Relaxed structures: Ia-3 Lu2O3(110) on R-3 Ba2BiSbO6(11-20)

2 cells of Lu2O3(110) on 3 of Ba2BiSbO6(11-20), with [001] along [1-100]; the film is strained by +2.6% and +1.3% in the plane and −1.6% along its normal. The learned potential PET-MAD placed the film on the substrate, for up to three pairs of terminations. DFT then relaxed up to 6 Å on each side of the interface, with the rest of the substrate held and the rest of the film rigid, and the same atoms of each slab alone.

The interface (Ba36Bi18Lu80O228Sb18), relaxed in r2SCAN+rVV10:
380
Lattice="-6.1179 8.5416 0 -11.9255 -8.5416 0 0 0 50.4" pbc="T T F"
O -11.245 -4.245 7.53
O -11.348 4.296 7.53
O -5.334 4.296 7.53
O -13.703 -0.028 7.569
O -7.689 -0.028 7.569
O -1.674 -0.028 7.569
Bi -9.411 -4.252 8.405
Bi -9.514 4.289 8.405
Bi -3.5 4.289 8.405
Ba -12.284 -6.382 8.502
Ba -12.387 2.16 8.502
Ba -6.373 2.16 8.502
Ba -12.33 -2.156 8.579
Ba -6.315 -2.156 8.579
Ba -6.419 6.386 8.579
O -9.184 -6.535 8.711
O -9.287 2.007 8.711
O -3.272 2.007 8.711
Sb -15.146 0.021 8.798
Sb -9.132 0.021 8.798
Sb -3.117 0.021 8.798
O -15.298 -1.969 8.862
O -9.284 -1.969 8.862
O -3.269 -1.969 8.862
O -17.016 0.048 9.378
O -11.002 0.048 9.378
O -4.987 0.048 9.378
O -13.245 -4.409 10.108
O -7.231 -4.409 10.108
O -7.334 4.133 10.108
O -10.333 -4.32 10.386
O -10.436 4.222 10.386
O -4.422 4.222 10.386
O -14.134 0.083 10.466
O -8.119 0.083 10.466
O -2.105 0.083 10.466
O -12.002 -2.246 11.39
O -5.987 -2.246 11.39
O -6.091 6.296 11.39
Ba -8.95 -6.238 11.619
Sb -11.987 -4.237 11.587
Sb -5.973 -4.237 11.587
Ba -15.048 -2.212 11.641
Ba -9.033 -2.212 11.641
Bi -12.071 0.004 11.633
Bi -6.057 0.004 11.633
Bi -0.042 0.004 11.633
Ba -9.053 2.303 11.619
Ba -3.039 2.303 11.619
Sb -6.076 4.305 11.587
Ba -9.137 6.33 11.641
O -11.915 -6.216 11.849
O -12.019 2.326 11.849
O -6.004 2.326 11.849
O -13.524 -4.083 12.865
O -7.51 -4.083 12.865
O -7.614 4.459 12.865
O -16.293 -0.217 13.11
O -10.279 -0.217 13.11
O -4.264 -0.217 13.11
O -10.72 -4.054 13.153
O -10.823 4.488 13.153
O -4.809 4.488 13.153
O -13.489 -0.188 13.398
O -7.474 -0.188 13.398
O -1.46 -0.188 13.398
O -15.04 1.977 14.36
O -9.025 1.977 14.36
O -3.011 1.977 14.36
Ba -11.96 -6.413 14.648
Bi -8.97 -4.271 14.648
Ba -11.994 -2.129 14.648
Ba -5.979 -2.129 14.648
Sb -15.036 0 14.648
Sb -9.022 0 14.648
Sb -3.007 0 14.648
Ba -12.064 2.129 14.648
Ba -6.05 2.129 14.648
Bi -9.073 4.271 14.648
Bi -3.059 4.271 14.648
Ba -6.083 6.413 14.648
O -15.033 -1.977 14.936
O -9.018 -1.977 14.936
O -3.004 -1.977 14.936
O -16.584 0.188 15.898
O -10.569 0.188 15.898
O -4.555 0.188 15.898
O -13.234 -4.488 16.143
O -7.22 -4.488 16.143
O -7.323 4.054 16.143
O -13.779 0.217 16.186
O -7.765 0.217 16.186
O -1.75 0.217 16.186
O -10.43 -4.459 16.431
O -10.533 4.083 16.431
O -4.519 4.083 16.431
O -11.981 -2.294 17.393
O -5.966 -2.294 17.393
O -6.07 6.248 17.393
Ba -8.935 -6.4 17.681
Sb -11.977 -4.271 17.681
Sb -5.963 -4.271 17.681
Ba -15.02 -2.142 17.681
Ba -9.005 -2.142 17.681
Ba -2.991 -2.142 17.681
Bi -12.029 0 17.681
Bi -6.014 0 17.681
Bi 0 0 17.681
Ba -9.038 2.142 17.681
Ba -3.024 2.142 17.681
Sb -6.066 4.271 17.681
O -11.974 -6.248 17.969
O -12.077 2.294 17.969
O -6.063 2.294 17.969
O -13.524 -4.083 18.931
O -7.51 -4.083 18.931
O -7.614 4.459 18.931
O -10.72 -4.054 19.219
O -16.293 -0.217 19.176
O -10.279 -0.217 19.176
O -4.264 -0.217 19.176
O -10.823 4.488 19.219
O -4.809 4.488 19.219
O -13.489 -0.188 19.464
O -7.474 -0.188 19.464
O -1.46 -0.188 19.464
O -9.054 2.003 20.373
O -15.01 1.931 20.466
O -3.004 1.958 20.506
Bi -14.961 -4.25 20.635
Ba -11.932 -2.072 20.586
Ba -11.794 -6.514 20.684
Sb -2.976 -0.06 20.738
Sb -9.015 0.02 20.719
Ba -12.105 2.049 20.678
Ba -6.029 1.971 20.658
Bi -9.087 4.272 20.668
Bi -8.868 -4.214 20.794
Ba -5.948 -2.026 20.769
Sb -15.018 -0.019 20.798
Ba -6.062 6.508 20.761
O -8.968 -2.003 20.934
O -3.006 -2.049 20.875
O -14.919 -1.987 21.085
O -10.591 0.133 21.868
O -7.2 4.192 21.945
O -16.613 0.074 21.972
O -4.525 0.097 22.016
O -13.026 -4.625 22.149
O -6.912 -4.233 22.186
O -1.606 0.006 22.154
O -7.767 0.253 22.23
O -13.58 0.385 22.286
O -4.622 4.097 22.361
O -10.251 -4.465 22.533
O -11.968 -2.302 23.136
O -10.509 4.464 23.063
Ba -2.56 2.063 23.349
Ba -9.733 1.909 23.638
Sb -6.209 3.854 23.562
Sb -11.799 -4.205 23.65
Ba -9.314 -1.619 23.721
Ba -8.843 6.339 23.891
Sb -6.117 -3.907 23.999
Ba -15.239 -3.014 24.07
Bi -12.983 -0.67 24.074
Bi -17.567 0.005 24.23
O -11.414 -6.284 24.287
Ba -8.741 -6.189 24.253
Bi -5.425 0.303 24.31
O -5.085 2.476 24.323
O -5.969 5.566 24.392
O -7.827 3.378 24.475
O -7.947 -3.704 24.602
O -15.572 -0.39 24.618
O -5.533 -2.173 24.77
O -3.369 0.138 24.782
O -11.288 0.166 24.806
O -13.273 -4.448 24.927
O -12.001 2.945 24.905
O -10.761 -3.599 25.241
O -8.374 -1.199 26.205
O -5.569 7.699 26.326
Lu -11.786 -5.316 26.4
O -8.269 5.686 26.404
O -13.9 0.754 26.522
Lu -8.527 3.515 26.541
Lu -8.894 -3.349 26.579
O -5.274 0.548 26.552
Lu -11.827 1.419 26.559
O -9.602 1.648 26.622
O -12.933 -7.062 26.73
O -15.779 -3.052 26.714
Lu -6.049 5.571 26.662
Lu -15.3 -0.88 26.826
Lu -3.088 0.995 26.759
O -9.676 -5.427 26.869
Lu -6.336 -1.382 26.886
O -6.564 3.511 27.116
O -6.933 -3.389 27.185
Lu -9.182 -0.06 27.907
O -12.53 -4.27 28.112
Lu -0.23 0.017 28.145
O -3.692 2.525 28.116
O -11.402 -0.082 28.184
O -12.588 2.534 28.243
Lu -5.832 1.904 28.292
Lu -14.705 1.964 28.295
O -9.657 4.133 28.252
Lu -14.773 -3.938 28.447
O -9.661 -2.321 28.381
O -13.954 -1.825 28.423
O -2.503 -0.139 28.397
Lu -8.889 6.217 28.401
Lu -11.829 -2.213 28.491
O -4.899 -1.932 28.478
O -7.081 -0.007 28.501
O -16.062 0.177 28.498
O -6.602 6.433 28.576
Lu -5.668 -4.034 28.679
O -9.68 -5.311 29.802
O -6.8 3.168 29.838
O -12.446 -7.313 29.914
O -9.503 1.13 29.862
Lu -11.748 1.319 29.888
Lu -2.799 1.401 29.949
O -4.078 5.578 30.004
Lu -11.897 -5.208 30.12
O -6.991 -2.936 30.107
Lu -5.967 -0.954 30.139
Lu -14.993 -0.942 30.136
O -13.942 1.022 30.218
O -4.945 1.052 30.195
Lu -8.995 3.269 30.152
Lu -9.115 -3.243 30.331
O -14.12 -5.069 30.372
O -11.432 -3.053 30.384
Lu -6.24 5.267 30.363
O -8.482 5.422 30.408
O -11.205 3.375 30.51
Lu -9.103 -6.428 31.681
O -13.906 -2.027 31.733
O -4.884 -2.027 31.733
O -11.444 0.271 31.744
O -2.423 0.271 31.744
Lu -6.199 2.113 31.681
O -16.037 -0.034 31.842
O -7.015 -0.034 31.842
Lu -12.071 -8.155 31.912
Lu -15.146 -3.868 31.907
Lu -6.125 -3.868 31.907
Lu -9.168 0.387 31.912
O -9.458 -1.776 31.98
O -6.554 6.766 31.98
O -11.231 -6.024 32.074
O -8.268 -4.45 32.084
Lu -11.751 -1.876 32.138
Lu -2.729 -1.876 32.138
O -8.327 2.517 32.074
O -5.364 4.091 32.084
O -14.27 -5.218 33.375
O -11.366 3.324 33.375
Lu -14.757 -0.813 33.458
Lu -5.735 -0.813 33.458
O -14.179 1.408 33.453
O -5.157 1.408 33.453
O -11.152 -3.42 33.6
O -8.248 5.121 33.6
Lu -8.933 -3.084 33.69
Lu -11.992 1.19 33.69
Lu -2.97 1.19 33.69
Lu -6.029 5.457 33.69
O -15.735 -2.742 33.782
O -6.713 -2.742 33.782
Lu -12.129 -5.351 33.924
O -9.804 0.968 33.928
O -0.782 0.968 33.928
Lu -9.225 3.19 33.924
O -12.612 -0.945 34.007
O -3.59 -0.945 34.007
Lu -6.114 -4.289 35.241
Lu -3.21 4.252 35.241
O -9.597 -1.718 35.296
O -15.657 -0.141 35.307
O -6.636 -0.141 35.307
O -6.693 6.823 35.296
O -8.405 -4.393 35.401
O -5.501 4.149 35.401
O -10.847 -6.129 35.539
Lu -11.742 -2.298 35.474
Lu -14.814 1.988 35.471
Lu -5.792 1.988 35.471
O -7.943 2.413 35.539
Lu -8.838 6.244 35.474
O -12.981 -4.139 35.648
O -12.537 2.105 35.638
O -3.515 2.106 35.638
O -10.078 4.402 35.648
Lu -11.668 -8.28 35.7
Lu -8.764 0.261 35.7
O -12.762 -1.038 36.934
O -3.74 -1.039 36.934
O -15.484 -3.1 37.021
O -6.463 -3.1 37.021
Lu -8.736 -2.932 37.022
Lu -5.832 5.609 37.022
O -10.037 1.319 37.16
O -1.016 1.319 37.16
Lu -11.915 -5.218 37.253
O -10.887 -3.211 37.348
Lu -14.974 -0.95 37.254
Lu -5.952 -0.95 37.254
Lu -9.011 3.323 37.253
O -7.983 5.331 37.348
Lu -12.192 1.034 37.484
Lu -3.17 1.034 37.484
O -14.463 1.2 37.487
O -5.442 1.2 37.487
O -17.186 -0.858 37.573
O -8.164 -0.858 37.573
Lu -12.173 -2.141 38.826
Lu -3.151 -2.141 38.826
O -10.823 -6.31 38.859
O -8.399 -4.024 38.874
O -7.919 2.232 38.859
O -5.495 4.517 38.874
Lu -12.097 -8.152 39.049
O -12.989 -4.314 38.977
Lu -15.131 -3.879 39.033
Lu -6.11 -3.879 39.033
Lu -9.194 0.39 39.049
O -10.085 4.228 38.977
O -12.516 2.489 39.115
O -3.494 2.489 39.115
O -11.33 -0.157 39.219
O -2.309 -0.157 39.219
Lu -8.664 -6.153 39.251
O -14.316 -1.731 39.252
O -5.295 -1.731 39.252
Lu -5.76 2.388 39.251
O -11.102 -2.921 40.538
O -8.34 -1.021 40.535
O -8.198 5.621 40.538
O -5.436 7.521 40.535
Lu -11.705 -5.13 40.615
Lu -8.801 3.412 40.615
O -14.18 0.852 40.784
O -5.158 0.852 40.784
O -12.635 -7.06 40.929
Lu -8.928 -3.135 40.909
O -9.731 1.481 40.929
Lu -6.024 5.407 40.909
Lu -11.922 1.207 40.986
Lu -2.901 1.207 40.986
O -6.715 -3.346 41.074
O -3.811 5.195 41.074
O -9.555 -5.265 41.224
Lu -15.162 -1.097 41.225
Lu -6.14 -1.097 41.225
O -6.651 3.276 41.224
Lu -9.17 -0.201 42.336
Lu -6.266 8.341 42.336
O -12.606 -4.439 42.417
O -11.362 -0.258 42.371
O -2.341 -0.258 42.371
O -9.702 4.103 42.417
Lu -11.725 -2.325 42.494
Lu -14.785 1.902 42.488
Lu -5.763 1.902 42.488
Lu -8.822 6.217 42.494
O -12.758 2.592 42.587
O -3.736 2.592 42.587
Lu -14.599 -4.057 42.682
O -13.911 -2.022 42.672
O -4.889 -2.022 42.672
Lu -11.695 4.485 42.682
O -9.528 -2.294 42.791
O -16.138 0.317 42.76
O -7.116 0.317 42.76
O -6.624 6.247 42.791
